Relaxed structures from a DFT study of one Bi atom on free-standing graphene with a six-atom hole (one ring) whose 6 rim atoms are replaced by N

They can include metastable forms and reference structures, such as a clean host or a free molecule. Learned potentials proposed many of the starting structures, and made any amorphous part.

A slab (BiC60N6), relaxed in r2SCAN+rVV10:
67
Lattice="14.7285 0 0 -7.3642 12.7552 0 0 0 14" pbc="T T F"
Bi 14.463 0.394 0.019
C 3.604 0.723 0.013
C 6.124 0.698 0.006
C 8.609 0.699 0.005
C 11.115 0.715 0.011
N 2.426 1.405 0.019
C 4.873 1.4 0.013
C 7.364 1.407 0.008
C 9.856 1.402 0.009
N 12.308 1.413 0.016
N -0.013 2.8 0.023
C 2.441 2.761 0.025
C 4.893 2.818 0.023
C 7.364 2.823 0.018
C 9.835 2.821 0.016
C 12.291 2.784 0.018
C -1.191 3.504 0.022
C 1.183 3.489 0.027
C 3.66 3.519 0.028
C 6.13 3.532 0.025
C 8.598 3.532 0.021
C 11.067 3.526 0.019
C -1.22 4.932 0.022
C 1.222 4.917 0.028
C 3.676 4.943 0.033
C 11.056 4.947 0.022
C 6.136 4.951 0.032
C 8.594 4.954 0.027
C -2.45 5.656 0.02
C 0.003 5.651 0.024
C 2.453 5.65 0.032
C 4.907 5.665 0.034
C 7.364 5.666 0.032
C 9.822 5.668 0.026
C -2.455 7.081 0.017
C 0.007 7.072 0.019
C 2.465 7.077 0.029
C 4.917 7.088 0.034
C 7.366 7.093 0.033
C 9.817 7.09 0.025
C -3.686 7.801 0.018
C -1.225 7.791 0.013
C 1.235 7.791 0.02
C 3.696 7.801 0.03
C 6.145 7.815 0.033
C 8.586 7.815 0.028
C -3.697 9.222 0.013
C -1.225 9.208 0.008
C 1.242 9.209 0.013
C 3.717 9.231 0.024
C 6.199 9.246 0.028
C 8.533 9.25 0.024
C -2.465 9.924 0.007
C 0.006 9.919 0.006
C 2.477 9.927 0.014
N 7.369 9.922 0.025
C -4.916 9.989 0.016
C 4.934 9.992 0.024
N -4.914 11.33 0.014
C -2.477 11.339 0.005
C 0.005 11.334 0.003
C 2.489 11.342 0.008
N 4.94 11.353 0.018
C -3.749 12.012 0.009
C -1.236 12.042 0.003
C 1.243 12.044 0.004
C 3.753 12.025 0.012

A slab (BiC60N6), relaxed in r2SCAN+rVV10:
67
Lattice="14.7285 0 0 -7.3642 12.7552 0 0 0 14" pbc="T T F"
C 3.612 0.728 6.988
C 6.123 0.708 6.983
C 8.603 0.711 6.983
C 11.116 0.74 6.99
N 2.427 1.402 6.99
C 4.877 1.411 6.983
C 7.361 1.418 6.981
C 9.844 1.413 6.987
N 12.282 1.423 6.993
N -0.002 2.832 6.995
C 2.433 2.76 6.99
C 4.889 2.826 6.983
C 7.36 2.833 6.984
C 9.832 2.829 6.992
C 12.282 2.764 6.998
C -1.166 3.504 7.001
C 1.167 3.507 6.995
C 3.65 3.522 6.988
C 6.125 3.543 6.986
C 8.592 3.544 6.992
C 11.064 3.531 7
C -1.22 4.939 7.009
C 1.221 4.938 7.001
C 3.67 4.952 6.994
C 6.132 4.961 6.994
C 8.591 4.962 7.002
C 11.053 4.952 7.01
C -2.45 5.663 7.014
C 0.001 5.661 7.008
C 2.45 5.665 7
C 4.901 5.675 6.996
C 7.36 5.68 7.002
C 9.821 5.672 7.011
C -2.455 7.085 7.018
C 0.002 7.087 7.012
C 2.46 7.088 7.004
C 4.913 7.102 7.002
C 7.364 7.101 7.008
C 9.816 7.096 7.016
C -3.689 7.806 7.019
C -1.227 7.799 7.016
C 1.231 7.802 7.008
C 3.691 7.81 7.003
C 6.145 7.835 7.006
C 8.587 7.82 7.014
C -3.7 9.227 7.014
C -1.232 9.221 7.011
C 1.237 9.221 7.005
C 3.707 9.233 7.002
C 8.558 9.247 7.012
C 6.183 9.262 7.006
C -2.468 9.932 7.009
C 0.002 9.93 7.003
C 2.474 9.935 7
C -4.924 9.969 7.01
C 4.927 9.99 7.002
N 7.379 9.951 7.007
N -4.943 11.338 7.002
C 0.002 11.346 6.993
N 4.942 11.347 6.997
C -2.491 11.351 6.998
C 2.494 11.353 6.993
C -3.751 12.037 6.996
C 3.764 12.031 6.993
C -1.243 12.054 6.99
C 1.243 12.055 6.989
Bi -7.119 12.343 6.997

A slab (C60N6), relaxed in r2SCAN+rVV10:
66
Lattice="14.7285 0 0 -7.3642 12.7552 0 0 0 14" pbc="T T F"
C 3.644 0.724 0.034
C 6.156 0.687 0.038
C 8.626 0.687 0.039
C 11.139 0.724 0.036
N 2.487 1.401 0.032
C 4.912 1.392 0.041
C 7.391 1.391 0.045
C 9.87 1.392 0.042
N 12.295 1.401 0.034
C 2.479 2.741 0.034
C 12.303 2.741 0.036
N 0.027 2.822 0.031
C 4.923 2.807 0.046
C 9.86 2.807 0.048
C -1.138 3.484 0.03
C 1.191 3.484 0.029
C 3.692 3.506 0.041
C 11.09 3.506 0.042
C -1.194 4.917 0.024
C 1.248 4.917 0.023
C 3.703 4.935 0.038
C 11.079 4.935 0.039
C -2.426 5.642 0.027
C 0.027 5.634 0.018
C 2.48 5.642 0.026
C 4.93 5.653 0.044
C 9.852 5.653 0.045
C -2.434 7.063 0.021
C 0.027 7.065 0.012
C 2.487 7.063 0.02
C 4.938 7.074 0.038
C 7.391 7.082 0.047
C 9.844 7.074 0.039
C -3.661 7.781 0.027
C -1.2 7.776 0.013
C 1.253 7.776 0.012
C 3.715 7.781 0.026
C 6.17 7.799 0.041
C 8.612 7.799 0.041
C -3.672 9.21 0.023
C -1.202 9.193 0.012
C 1.256 9.193 0.012
C 3.726 9.21 0.023
C 6.226 9.232 0.034
C 8.556 9.232 0.034
C -2.442 9.909 0.018
C 0.027 9.9 0.013
C 2.495 9.909 0.018
N 7.391 9.894 0.032
C -4.885 9.975 0.029
C 4.939 9.975 0.03
N -4.877 11.315 0.03
C -2.452 11.324 0.023
C 0.027 11.325 0.021
C 2.505 11.324 0.024
N 4.93 11.315 0.031
C -3.721 11.992 0.029
C -1.208 12.029 0.026
C 1.262 12.029 0.027
C 3.774 11.992 0.03
C 7.391 2.816 0.053
C 6.162 3.523 0.053
C 8.62 3.523 0.054
C 6.165 4.94 0.053
C 8.617 4.94 0.053
C 7.391 5.651 0.053
